Relaxed point defects in Sr3Al2O6 (I4/mmm)

Each is one defect in a periodic cell, named by the atoms that it adds and removes. Nearby atoms may have rearranged, and its site needn't be the most stable one. Unless it was free, the lattice is the bulk crystal's, which may come from another functional.

One O vacancy (Al18O53Sr27, charge -2), relaxed in HSE06:
98
Lattice="11.2493 0 0 0 11.2493 0 5.6246 5.6246 10.087" pbc="T T T"
Sr 0.001 0.061 0.003
Sr 0.001 3.688 0.002
Sr 3.757 7.499 0.004
Sr 7.492 7.499 0.005
Sr 11.248 7.5 0.001
O 5.624 3.762 1.748
O 3.756 5.63 1.742
O 7.492 5.63 1.745
O 1.895 7.5 1.724
O 5.625 7.499 1.737
O 9.353 7.498 1.724
O 3.756 9.369 1.743
O 7.493 9.37 1.743
O 5.625 11.237 1.749
O 3.823 1.874 1.777
O 7.427 1.875 1.778
O 1.847 3.837 1.827
O 9.401 3.837 1.823
O 11.248 5.675 1.768
O 11.248 9.323 1.769
O 1.846 11.16 1.825
O 9.402 11.162 1.828
Al 1.973 1.875 1.878
Al 9.276 1.875 1.887
Al 5.624 1.875 2.137
Al 5.624 5.62 2.11
Al 1.869 5.659 2.133
Al 9.379 5.658 2.134
Al 1.87 9.339 2.133
Al 9.379 9.34 2.134
Al 5.624 9.379 2.11
Sr 3.722 3.747 3.665
Sr 7.526 3.749 3.665
Sr 11.249 3.756 3.667
Sr 3.761 7.499 3.714
Sr 7.486 7.5 3.715
Sr 11.25 7.499 3.72
Sr 11.249 11.244 3.667
Sr 3.721 11.253 3.663
Sr 7.527 11.25 3.665
O 9.444 13.124 3.762
O 13.049 13.123 3.757
O 5.622 5.631 3.91
O 9.359 5.688 3.933
O 13.139 5.689 3.932
O 9.359 9.309 3.934
O 13.139 9.31 3.933
O 5.623 9.368 3.91
O 5.625 13.125 3.929
O 3.721 3.705 6.168
O 7.527 3.705 6.168
O 11.252 3.738 6.183
O 3.715 7.5 6.234
O 7.535 7.498 6.237
O 11.251 7.5 6.193
O 3.721 11.293 6.167
O 7.527 11.296 6.167
O 11.251 11.26 6.182
Sr 9.357 5.648 6.43
Sr 13.141 5.649 6.427
Sr 5.626 5.651 6.439
Sr 5.626 9.348 6.439
Sr 9.357 9.351 6.43
Sr 13.14 9.351 6.427
Sr 5.623 13.124 6.39
Sr 9.388 13.124 6.378
Sr 13.112 13.124 6.378
Al 11.25 7.499 7.985
Al 11.249 11.245 7.983
Al 7.5 11.262 7.965
Al 14.998 11.262 7.964
Al 7.5 14.987 7.965
Al 11.25 15.004 7.983
Al 14.998 14.987 7.966
Al 7.49 7.5 8.095
Al 15.008 7.499 8.088
O 5.624 7.5 8.217
O 7.501 5.576 8.304
O 14.997 5.578 8.3
O 9.411 7.499 8.334
O 13.091 7.5 8.338
O 7.501 9.423 8.3
O 14.997 9.423 8.302
O 5.624 11.271 8.313
O 9.381 11.258 8.348
O 13.118 11.258 8.349
O 11.249 13.124 8.348
O 5.624 14.978 8.314
O 9.382 14.991 8.348
O 11.25 5.616 8.359
O 11.249 9.384 8.358
O 7.508 13.125 8.364
O 14.989 13.124 8.363
O 13.118 14.991 8.35
Sr 13.174 5.648 10.086
Sr 9.323 5.65 10.085
Sr 9.322 9.35 10.084
Sr 13.173 9.351 10.085

One interstitial H atom (Al18HO54Sr27, charge +1), loosely relaxed in r2SCAN:
100
Lattice="11.2493 0 0 0 11.2493 0 5.6246 5.6246 10.087" pbc="T T T"
Sr 0 7.486 -0.001
Sr 3.739 7.509 0.009
Sr 7.51 7.509 0.009
O 3.783 1.868 1.742
O 7.465 1.868 1.742
O 11.25 1.883 1.725
O 1.864 3.72 1.729
O 9.386 3.717 1.729
O 5.624 3.757 1.739
O 3.74 5.626 1.73
O 7.508 5.625 1.73
O 11.248 5.603 1.718
O 1.859 7.503 1.75
O 5.623 7.525 1.724
O 3.709 9.409 1.74
O 7.537 9.407 1.74
O 11.248 9.393 1.696
O 5.624 11.241 1.722
O 1.789 11.324 1.712
O 9.455 11.321 1.709
O 9.388 7.503 1.75
H 11.27 12.172 1.765
Al 2.001 1.907 2.13
Al 5.624 1.873 2.109
Al 9.249 1.902 2.128
Al 1.869 5.623 2.099
Al 5.624 5.633 2.089
Al 9.379 5.622 2.099
Al 1.845 9.392 2.098
Al 5.623 9.391 2.094
Al 9.401 9.392 2.097
Sr 3.769 3.776 3.708
Sr 7.48 3.775 3.707
Sr 11.248 3.757 3.718
Sr 3.741 7.511 3.681
Sr 7.506 7.51 3.679
Sr 11.249 7.49 3.691
Sr 3.759 11.236 3.712
Sr 7.489 11.235 3.711
Sr 11.246 11.197 3.841
O 5.623 5.642 3.883
O 9.382 5.611 3.891
O 13.115 5.612 3.891
O 5.623 9.384 3.888
O 9.402 9.404 3.893
O 13.093 9.405 3.894
O 5.624 13.117 3.901
O 9.374 13.121 3.901
O 13.123 13.124 3.903
O 3.743 3.741 6.179
O 7.508 3.741 6.179
O 11.25 3.744 6.199
O 3.75 7.502 6.19
O 7.502 7.503 6.19
O 11.25 7.499 6.203
O 3.745 11.239 6.199
O 7.506 11.239 6.198
O 11.252 11.246 6.228
Sr 5.626 5.631 6.369
Sr 9.379 5.622 6.401
Sr 13.119 5.623 6.401
Sr 5.626 9.367 6.397
Sr 9.374 9.366 6.422
Sr 13.126 9.365 6.422
Sr 5.625 13.112 6.401
Sr 9.373 13.123 6.414
Sr 13.128 13.123 6.415
Al 7.506 7.499 7.983
Al 11.251 7.494 7.998
Al 14.994 7.499 7.983
Al 7.504 11.248 7.991
Al 14.996 11.248 7.991
Al 11.25 11.251 8.018
Al 7.516 14.98 7.965
Al 11.25 14.995 7.994
Al 14.984 14.979 7.965
O 7.503 5.611 8.326
O 14.996 5.611 8.325
O 5.625 14.975 8.313
O 11.25 5.623 8.368
O 5.626 7.488 8.365
O 9.37 7.496 8.361
O 13.131 7.496 8.361
O 7.498 9.371 8.356
O 11.25 9.369 8.372
O 15.003 9.371 8.356
O 5.626 11.246 8.359
O 9.375 11.248 8.373
O 13.126 11.248 8.373
O 7.503 13.121 8.352
O 11.25 13.124 8.374
O 14.997 13.121 8.352
O 9.376 14.996 8.353
O 13.124 14.996 8.353
Sr 5.623 5.532 9.898
Sr 5.625 9.392 10.043
Sr 9.37 5.622 10.077
Sr 13.127 5.622 10.077
Sr 9.381 9.379 10.082
Sr 13.119 9.378 10.082

One interstitial H atom (Al18HO54Sr27, charge -1), relaxed in r2SCAN:
100
Lattice="11.2493 0 0 0 11.2493 0 5.6246 5.6246 10.087" pbc="T T T"
O 3.743 1.867 1.725
O 7.506 1.867 1.726
O 11.248 1.87 1.723
O 1.869 3.741 1.725
O 9.38 3.742 1.725
O 11.25 5.623 1.716
O 1.869 7.505 1.727
O 9.38 7.504 1.726
O 3.743 9.379 1.726
O 7.506 9.38 1.726
O 11.249 9.377 1.722
O 1.87 11.248 1.722
O 5.624 11.248 1.716
O 9.378 11.248 1.723
O 5.624 3.702 1.77
O 3.703 5.623 1.77
O 7.547 5.624 1.773
O 5.625 7.546 1.772
Al 5.625 5.624 1.959
Al 1.875 1.874 2.091
Al 5.624 1.864 2.099
Al 9.374 1.874 2.092
Al 1.865 5.623 2.099
Al 9.385 5.623 2.1
Al 1.875 9.373 2.092
Al 5.624 9.384 2.1
Al 9.374 9.373 2.091
Sr 11.249 3.747 3.684
Sr 3.764 3.763 3.661
Sr 7.485 3.762 3.661
Sr 3.765 7.484 3.661
Sr 7.485 7.486 3.66
Sr 11.249 7.501 3.684
Sr 3.745 11.25 3.684
Sr 7.503 11.249 3.684
Sr 11.25 11.248 3.697
O 5.624 5.623 3.823
O 9.404 5.623 3.896
O 13.094 5.623 3.895
O 5.624 9.405 3.896
O 9.383 9.382 3.889
O 13.115 9.381 3.89
O 5.624 13.093 3.895
O 9.383 13.115 3.89
O 13.115 13.116 3.889
O 3.759 3.757 6.183
O 7.493 3.758 6.184
O 11.252 3.777 6.18
O 3.757 7.493 6.184
O 7.496 7.491 6.184
O 11.252 7.469 6.179
O 3.783 11.249 6.179
O 7.47 11.25 6.179
O 11.25 11.251 6.251
Sr 5.625 5.626 6.375
Sr 9.375 5.623 6.39
Sr 13.128 5.624 6.389
Sr 5.627 9.37 6.39
Sr 9.391 9.389 6.413
Sr 13.11 9.391 6.413
Sr 5.626 13.128 6.39
Sr 9.389 13.109 6.413
Sr 13.112 13.107 6.412
Al 7.502 7.5 7.982
Al 11.251 7.489 7.975
Al 15 7.5 7.981
Al 7.49 11.25 7.975
Al 15.01 11.249 7.975
Al 7.501 14.998 7.982
Al 11.251 15.009 7.976
Al 15 14.999 7.981
Al 11.251 11.248 8.116
O 7.496 5.625 8.35
O 15.006 5.625 8.35
O 5.626 7.494 8.349
O 9.37 7.493 8.347
O 13.132 7.494 8.347
O 11.25 9.327 8.3
O 7.495 9.368 8.347
O 15.006 9.367 8.347
O 9.328 11.249 8.301
O 13.173 11.25 8.303
O 7.494 13.132 8.347
O 15.008 13.131 8.346
O 11.251 13.171 8.303
O 9.369 15.005 8.347
O 13.133 15.005 8.346
O 11.251 5.624 8.359
O 5.626 11.249 8.358
O 5.626 15.006 8.35
Sr 5.625 5.624 10.081
Sr 9.369 5.624 10.08
Sr 13.131 5.624 10.08
Sr 5.625 9.368 10.08
Sr 9.416 9.415 10.079
Sr 13.084 9.415 10.08
H 11.25 11.249 10.08
Sr 5.625 13.13 10.08
Sr 9.416 13.083 10.079
Sr 13.083 13.082 10.08

One interstitial H atom (Al18HO54Sr27, atomic moments summing to 0.3 μB), loosely relaxed in r2SCAN:
100
Lattice="11.2493 0 0 0 11.2493 0 5.6246 5.6246 10.087" pbc="T T T"
Sr 3.74 7.505 0.005
Sr 7.545 7.546 0.005
O 3.787 1.873 1.741
O 7.466 1.872 1.748
O 11.262 1.901 1.73
O 1.872 3.728 1.729
O 9.389 3.718 1.725
O 5.624 3.757 1.741
O 3.745 5.624 1.73
O 7.503 5.621 1.734
O 11.253 5.601 1.723
O 5.615 7.522 1.729
O 3.707 9.412 1.735
O 5.618 11.245 1.727
O 1.791 11.337 1.724
H 11.343 12.189 1.745
O 1.869 7.497 1.753
O 9.386 7.462 1.792
O 7.487 9.401 1.794
O 11.292 9.389 1.762
O 9.455 11.355 1.751
Al 9.397 9.386 1.999
Al 2.01 1.918 2.132
Al 5.628 1.871 2.111
Al 9.255 1.907 2.134
Al 1.871 5.626 2.098
Al 5.626 5.636 2.089
Al 9.379 5.613 2.106
Al 1.86 9.388 2.11
Al 5.616 9.391 2.104
Sr 3.774 3.779 3.727
Sr 7.48 3.775 3.713
Sr 11.251 3.762 3.727
Sr 3.741 7.512 3.687
Sr 7.519 7.525 3.665
Sr 11.235 7.503 3.674
Sr 3.762 11.239 3.72
Sr 7.504 11.22 3.695
Sr 11.226 11.179 3.812
O 5.619 5.637 3.887
O 9.381 5.586 3.9
O 13.123 5.608 3.894
O 5.593 9.385 3.899
O 9.397 9.4 3.85
O 13.123 9.407 3.906
O 5.621 13.123 3.905
O 9.374 13.148 3.909
O 13.136 13.141 3.906
O 3.742 3.739 6.216
O 7.536 3.742 6.17
O 11.218 3.745 6.189
O 3.75 7.533 6.18
O 7.503 7.506 6.192
O 11.242 7.503 6.2
O 3.744 11.211 6.188
O 7.509 11.233 6.196
O 11.243 11.237 6.223
Sr 5.612 5.615 6.39
Sr 9.376 5.624 6.396
Sr 13.13 5.609 6.415
Sr 5.625 9.368 6.393
Sr 9.369 9.363 6.414
Sr 13.123 9.362 6.416
Sr 5.61 13.125 6.414
Sr 9.372 13.119 6.409
Sr 13.137 13.135 6.427
Al 7.498 7.493 7.989
Al 11.251 7.49 7.998
Al 14.993 7.507 7.974
Al 7.501 11.25 7.992
Al 14.994 11.237 7.981
Al 11.25 11.25 8.017
Al 7.52 14.982 7.958
Al 11.238 14.995 7.985
Al 14.98 14.975 8.052
O 7.501 5.613 8.331
O 14.992 5.651 8.267
O 7.508 13.117 8.347
O 14.993 13.078 8.299
O 5.663 14.973 8.258
O 13.081 14.993 8.299
O 11.243 5.626 8.365
O 5.624 7.491 8.368
O 9.367 7.497 8.363
O 13.126 7.501 8.359
O 7.5 9.369 8.359
O 11.246 9.366 8.372
O 15.001 9.371 8.362
O 5.628 11.243 8.355
O 9.373 11.242 8.373
O 13.119 11.239 8.366
O 11.242 13.119 8.365
O 9.373 14.997 8.358
Sr 5.566 16.729 9.912
Sr 5.629 9.397 10.042
Sr 9.368 5.626 10.077
Sr 9.384 9.381 10.082
Sr 13.115 9.378 10.083
Sr 16.833 13.154 10.084
Sr 13.168 16.828 10.076
